Relaxed surfaces of W2Cr3O15 (I-4)

Miller indices refer to the conventional cell with roughly a = 10.0 Å, c = 14.2 Å. A slab's termination, or an adsorbate's site, needn't be the most stable one. Unless it was free, the lattice is the bulk crystal's, which may come from another functional.

A (101) slab (12 Cr, 60 O and 8 W atoms), relaxed in r2SCAN with the first 39 atoms held:
80
Lattice="10.0274 0 0 -5.0137 8.812 0 0 0 31.3469" pbc="T T F"
W 5.309 5.206 11.689
O 1.444 2.75 11.816
W 6.817 1.865 11.93
O 3.773 6.42 11.961
O 7.18 0.061 12.103
O 2.744 0.379 12.051
O -0.301 4.802 12.109
O -3.549 6.551 12.178
O 8.584 2.407 12.312
O 0.139 0.07 12.497
Cr 0 3.353 12.6
Cr -3.477 8.229 12.778
O 3.566 2.48 13.43
O 5.014 4.622 13.478
O 6.193 2.239 13.59
O 0.301 3.404 14.129
O -3.259 8.186 14.321
W 4.718 3.154 14.655
O 1.228 8.241 15.616
O 4.712 1.604 15.731
O 6.254 3.837 15.695
O 3.549 4.086 15.741
O -1.228 7.899 16.111
O -1.334 2.891 16.243
Cr 5.014 0.008 16.382
O 3.259 6.668 16.516
Cr 7.399 3.461 16.903
Cr 3.477 5.238 17.1
O 6.797 2.355 17.837
O 4.874 5.206 17.81
O -2.166 4.835 17.941
O 3.23 2.197 18.066
O 0.302 8.773 18.106
O 2.27 4.898 18.257
O 1.334 0.895 19.129
Cr 2.628 1.712 19.43
O -1.179 6.993 19.454
O 0 4.698 19.628
O 1.448 6.928 19.736
O 1.736 1.364 7.272
O 8.037 2.243 7.455
O 4.669 6.848 7.463
O -3.012 5.937 7.734
Cr 5.842 6.652 8.47
Cr 1.493 1.091 8.777
Cr 8.438 2.477 8.946
O -3.583 8.222 9.074
O -1.47 4.01 9.231
O 0.029 1.76 9.288
O 2.753 1.769 9.7
O 5.353 5.723 9.847
O 3.41 7.995 9.859
O 7.294 1.786 10
O 1.426 6.662 10.714
O 3.839 3.895 11.201
Cr 2.695 7.459 11.15
O 5 1.588 11.355
W 3.237 2.213 11.543
O 6.453 3.817 11.463
W -1.943 5.387 19.732
O 6.36 5.964 19.961
W 1.727 4.997 20.126
W 0.275 8.297 20.096
O 3.765 0.738 20.222
O 7.681 3.513 20.211
O 2.175 3.192 20.308
O 6.477 0.867 20.466
O 3.565 5.51 20.508
O 4.599 7.964 20.563
Cr 4.925 6.473 20.892
Cr 6.705 2.479 21.169
O 5.289 3.139 21.315
O -1.693 5.589 21.649
O -0.019 7.678 21.711
O 1.329 5.353 21.925
O 5.268 6.352 22.409
O 7.338 2.324 22.586
W -0.297 5.669 22.873
O -0.438 4.17 23.698
O -0.4 6.783 24.188

A (101) slab (12 Cr, 60 O and 8 W atoms), relaxed in r2SCAN with the first 39 atoms held:
80
Lattice="10.0274 0 0 -5.0137 8.812 0 0 0 31.3576" pbc="T T F"
W 5.309 5.206 11.689
O 1.444 2.75 11.816
W 6.817 1.865 11.93
O 3.773 6.42 11.961
O 7.18 0.061 12.103
O 2.744 0.379 12.051
O -0.301 4.802 12.109
O -3.549 6.551 12.178
O 8.584 2.407 12.312
O 0.139 0.07 12.497
Cr 0 3.353 12.6
Cr -3.477 8.229 12.778
O 3.566 2.48 13.43
O 5.014 4.622 13.478
O 6.193 2.239 13.59
O 0.301 3.404 14.129
O -3.259 8.186 14.321
W 4.718 3.154 14.655
O 1.228 8.241 15.616
O 4.712 1.604 15.731
O 6.254 3.837 15.695
O 3.549 4.086 15.741
O -1.228 7.899 16.111
O -1.334 2.891 16.243
Cr 5.014 0.008 16.382
O 3.259 6.668 16.516
Cr 7.399 3.461 16.903
Cr 3.477 5.238 17.1
O 6.797 2.355 17.837
O 4.874 5.206 17.81
O -2.166 4.835 17.941
O 3.23 2.197 18.066
O 0.302 8.773 18.106
O 2.27 4.898 18.257
O 1.334 0.895 19.129
Cr 2.628 1.712 19.43
O -1.179 6.993 19.454
O 0 4.698 19.628
O 1.448 6.928 19.736
O 2.985 0.755 7.189
O 7.94 0.829 7.549
O 4.965 7.074 7.526
O -3.054 5.53 7.721
Cr 6.07 6.541 8.492
Cr 3.155 0.333 8.677
O -0.396 8.642 8.903
Cr 8.367 0.824 9.048
O -2.982 7.867 9.09
O -0.177 1.32 9.189
O 2.904 1.717 9.72
O 3.221 7.983 9.776
O 5.342 5.76 9.866
O 7.307 1.745 10
O 1.314 6.611 10.94
O 3.839 3.907 11.202
Cr 2.607 7.401 11.247
O 5.021 1.601 11.384
W 3.218 2.219 11.511
O 6.459 3.824 11.456
W -1.944 5.387 19.73
O 6.36 5.965 19.962
W 1.726 4.997 20.124
W 0.276 8.299 20.094
O 3.766 0.738 20.222
O 7.68 3.514 20.211
O 2.176 3.192 20.309
O 6.478 0.868 20.466
O 3.565 5.51 20.508
O 4.594 7.965 20.552
Cr 4.923 6.477 20.889
Cr 6.71 2.477 21.172
O 5.295 3.137 21.329
O -1.692 5.588 21.648
O -0.018 7.679 21.71
O 1.329 5.354 21.924
O 5.264 6.364 22.406
O 7.353 2.317 22.585
W -0.296 5.674 22.87
O -0.436 4.177 23.701
O -0.4 6.789 24.185
